Relaxed structures: RbMgAgTe2

In RbMgAgTe2, every Ag atom was replaced by Li, Na, Cu or Au. Each began in the structure of RbMgAgTe2, and the atoms and the lattice relaxed within its symmetry.

RbMgAgTe2 (I-4m2), relaxed in PBEsol (GPAW):
{"group": "I-4m2", "cell": {"a": 4.479, "c": 15.306}, "sites": [["Ag", "2c", 0, 0.5, 0.25], ["Mg", "2d", 0, 0.5, 0.75], ["Rb", "2a", 0, 0, 0], ["Te", "4e", 0, 0, 0.3637]]}

RbMgAgTe2 (I-4m2), relaxed in AM05 (VASP):
{"group": "I-4m2", "cell": {"a": 4.512, "c": 15.559}, "sites": [["Ag", "2c", 0, 0.5, 0.25], ["Mg", "2d", 0, 0.5, 0.75], ["Rb", "2a", 0, 0, 0], ["Te", "4e", 0, 0, 0.3612]]}

RbMgAgTe2 (I-4m2), relaxed in TM (VASP):
{"group": "I-4m2", "cell": {"a": 4.466, "c": 15.385}, "sites": [["Ag", "2c", 0, 0.5, 0.25], ["Mg", "2d", 0, 0.5, 0.75], ["Rb", "2a", 0, 0, 0], ["Te", "4e", 0, 0, 0.3641]]}

RbMgAgTe2 (I-4m2), relaxed in PBEsol+D3(BJ) (SIESTA):
{"group": "I-4m2", "cell": {"a": 4.408, "c": 14.907}, "sites": [["Ag", "2c", 0, 0.5, 0.25], ["Mg", "2d", 0, 0.5, 0.75], ["Rb", "2a", 0, 0, 0], ["Te", "4e", 0, 0, 0.3697]]}

RbMgLiTe2 (I-4m2), relaxed in PBEsol (GPAW):
{"group": "I-4m2", "cell": {"a": 4.548, "c": 15.065}, "sites": [["Li", "2c", 0, 0.5, 0.25], ["Mg", "2d", 0, 0.5, 0.75], ["Rb", "2a", 0, 0, 0], ["Te", "4e", 0, 0, 0.3588]]}

RbMgLiTe2 (I-4m2), relaxed in AM05 (VASP):
{"group": "I-4m2", "cell": {"a": 4.583, "c": 15.312}, "sites": [["Li", "2c", 0, 0.5, 0.25], ["Mg", "2d", 0, 0.5, 0.75], ["Rb", "2a", 0, 0, 0], ["Te", "4e", 0, 0, 0.3563]]}

RbMgLiTe2 (I-4m2), relaxed in TM (VASP):
{"group": "I-4m2", "cell": {"a": 4.527, "c": 15.087}, "sites": [["Li", "2c", 0, 0.5, 0.25], ["Mg", "2d", 0, 0.5, 0.75], ["Rb", "2a", 0, 0, 0], ["Te", "4e", 0, 0, 0.3584]]}

RbMgLiTe2 (I-4m2), relaxed in HSE06 (VASP):
{"group": "I-4m2", "cell": {"a": 4.583, "c": 15.382}, "sites": [["Li", "2c", 0, 0.5, 0.25], ["Mg", "2d", 0, 0.5, 0.75], ["Rb", "2a", 0, 0, 0], ["Te", "4e", 0, 0, 0.3553]]}

RbMgNaTe2 (I-4m2), relaxed in AM05 (VASP):
{"group": "I-4m2", "cell": {"a": 4.778, "c": 15.478}, "sites": [["Mg", "2d", 0, 0.5, 0.75], ["Na", "2c", 0, 0.5, 0.25], ["Rb", "2a", 0, 0, 0], ["Te", "4e", 0, 0, 0.3597]]}

RbMgNaTe2 (I-4m2), relaxed in r2SCAN (VASP):
{"group": "I-4m2", "cell": {"a": 4.769, "c": 15.481}, "sites": [["Mg", "2d", 0, 0.5, 0.75], ["Na", "2c", 0, 0.5, 0.25], ["Rb", "2a", 0, 0, 0], ["Te", "4e", 0, 0, 0.3591]]}

RbMgNaTe2 (I-4m2), relaxed in TM (VASP):
{"group": "I-4m2", "cell": {"a": 4.703, "c": 15.208}, "sites": [["Mg", "2d", 0, 0.5, 0.75], ["Na", "2c", 0, 0.5, 0.25], ["Rb", "2a", 0, 0, 0], ["Te", "4e", 0, 0, 0.3625]]}

RbMgNaTe2 (I-4m2), relaxed in HSE06 (VASP):
{"group": "I-4m2", "cell": {"a": 4.774, "c": 15.547}, "sites": [["Mg", "2d", 0, 0.5, 0.75], ["Na", "2c", 0, 0.5, 0.25], ["Rb", "2a", 0, 0, 0], ["Te", "4e", 0, 0, 0.3587]]}

RbMgCuTe2 (I-4m2), relaxed in AM05 (VASP):
{"group": "I-4m2", "cell": {"a": 4.385, "c": 15.439}, "sites": [["Cu", "2c", 0, 0.5, 0.25], ["Mg", "2d", 0, 0.5, 0.75], ["Rb", "2a", 0, 0, 0], ["Te", "4e", 0, 0, 0.3569]]}

RbMgCuTe2 (I-4m2), relaxed in r2SCAN (VASP):
{"group": "I-4m2", "cell": {"a": 4.415, "c": 15.456}, "sites": [["Cu", "2c", 0, 0.5, 0.25], ["Mg", "2d", 0, 0.5, 0.75], ["Rb", "2a", 0, 0, 0], ["Te", "4e", 0, 0, 0.3565]]}

RbMgCuTe2 (I-4m2), relaxed in TM (VASP):
{"group": "I-4m2", "cell": {"a": 4.335, "c": 15.257}, "sites": [["Cu", "2c", 0, 0.5, 0.25], ["Mg", "2d", 0, 0.5, 0.75], ["Rb", "2a", 0, 0, 0], ["Te", "4e", 0, 0, 0.3593]]}

RbMgAuTe2 (I-4m2), unstable to distortion according to a learned potential, relaxed in AM05 (VASP):
{"group": "I-4m2", "cell": {"a": 4.446, "c": 15.606}, "sites": [["Au", "2c", 0, 0.5, 0.25], ["Mg", "2d", 0, 0.5, 0.75], ["Rb", "2a", 0, 0, 0], ["Te", "4e", 0, 0, 0.3626]]}

RbMgAuTe2 (I-4m2), unstable to distortion according to a learned potential, relaxed in r2SCAN (VASP):
{"group": "I-4m2", "cell": {"a": 4.473, "c": 15.666}, "sites": [["Au", "2c", 0, 0.5, 0.25], ["Mg", "2d", 0, 0.5, 0.75], ["Rb", "2a", 0, 0, 0], ["Te", "4e", 0, 0, 0.3624]]}

RbMgAuTe2 (I-4m2), unstable to distortion according to a learned potential, relaxed in TM (VASP):
{"group": "I-4m2", "cell": {"a": 4.405, "c": 15.438}, "sites": [["Au", "2c", 0, 0.5, 0.25], ["Mg", "2d", 0, 0.5, 0.75], ["Rb", "2a", 0, 0, 0], ["Te", "4e", 0, 0, 0.3654]]}

RbMgAuTe2 (I-4m2), unstable to distortion according to a learned potential, relaxed in HSE06 (VASP):
{"group": "I-4m2", "cell": {"a": 4.486, "c": 15.698}, "sites": [["Au", "2c", 0, 0.5, 0.25], ["Mg", "2d", 0, 0.5, 0.75], ["Rb", "2a", 0, 0, 0], ["Te", "4e", 0, 0, 0.3612]]}

RbMgAuTe2 (I-4m2), unstable to distortion according to a learned potential, relaxed in PBEsol+D3(BJ) (SIESTA):
{"group": "I-4m2", "cell": {"a": 4.362, "c": 14.88}, "sites": [["Au", "2c", 0, 0.5, 0.25], ["Mg", "2d", 0, 0.5, 0.75], ["Rb", "2a", 0, 0, 0], ["Te", "4e", 0, 0, 0.3719]]}

RbMgAuTe2 (I-4m2), held on the lattice of RbMgAgTe2, relaxed in PBEsol (GPAW):
{"group": "I-4m2", "cell": {"a": 4.479, "c": 15.305}, "sites": [["Au", "2c", 0, 0.5, 0.25], ["Mg", "2d", 0, 0.5, 0.75], ["Rb", "2a", 0, 0, 0], ["Te", "4e", 0, 0, 0.3641]]}

RbMgAuTe2 (I-4m2), held on the lattice of RbMgAgTe2, relaxed in AM05 (VASP):
{"group": "I-4m2", "cell": {"a": 4.512, "c": 15.557}, "sites": [["Au", "2c", 0, 0.5, 0.25], ["Mg", "2d", 0, 0.5, 0.75], ["Rb", "2a", 0, 0, 0], ["Te", "4e", 0, 0, 0.3612]]}

RbMgAuTe2 (I-4m2), held on the lattice of RbMgAgTe2, relaxed in r2SCAN (VASP):
{"group": "I-4m2", "cell": {"a": 4.547, "c": 15.602}, "sites": [["Au", "2c", 0, 0.5, 0.25], ["Mg", "2d", 0, 0.5, 0.75], ["Rb", "2a", 0, 0, 0], ["Te", "4e", 0, 0, 0.3609]]}

RbMgAuTe2 (I-4m2), held on the lattice of RbMgAgTe2, relaxed in TM (VASP):
{"group": "I-4m2", "cell": {"a": 4.466, "c": 15.386}, "sites": [["Au", "2c", 0, 0.5, 0.25], ["Mg", "2d", 0, 0.5, 0.75], ["Rb", "2a", 0, 0, 0], ["Te", "4e", 0, 0, 0.3641]]}

RbMgAuTe2 (I-4m2), held on the lattice of RbMgAgTe2, relaxed in HSE06 (VASP):
{"group": "I-4m2", "cell": {"a": 4.564, "c": 15.633}, "sites": [["Au", "2c", 0, 0.5, 0.25], ["Mg", "2d", 0, 0.5, 0.75], ["Rb", "2a", 0, 0, 0], ["Te", "4e", 0, 0, 0.3596]]}
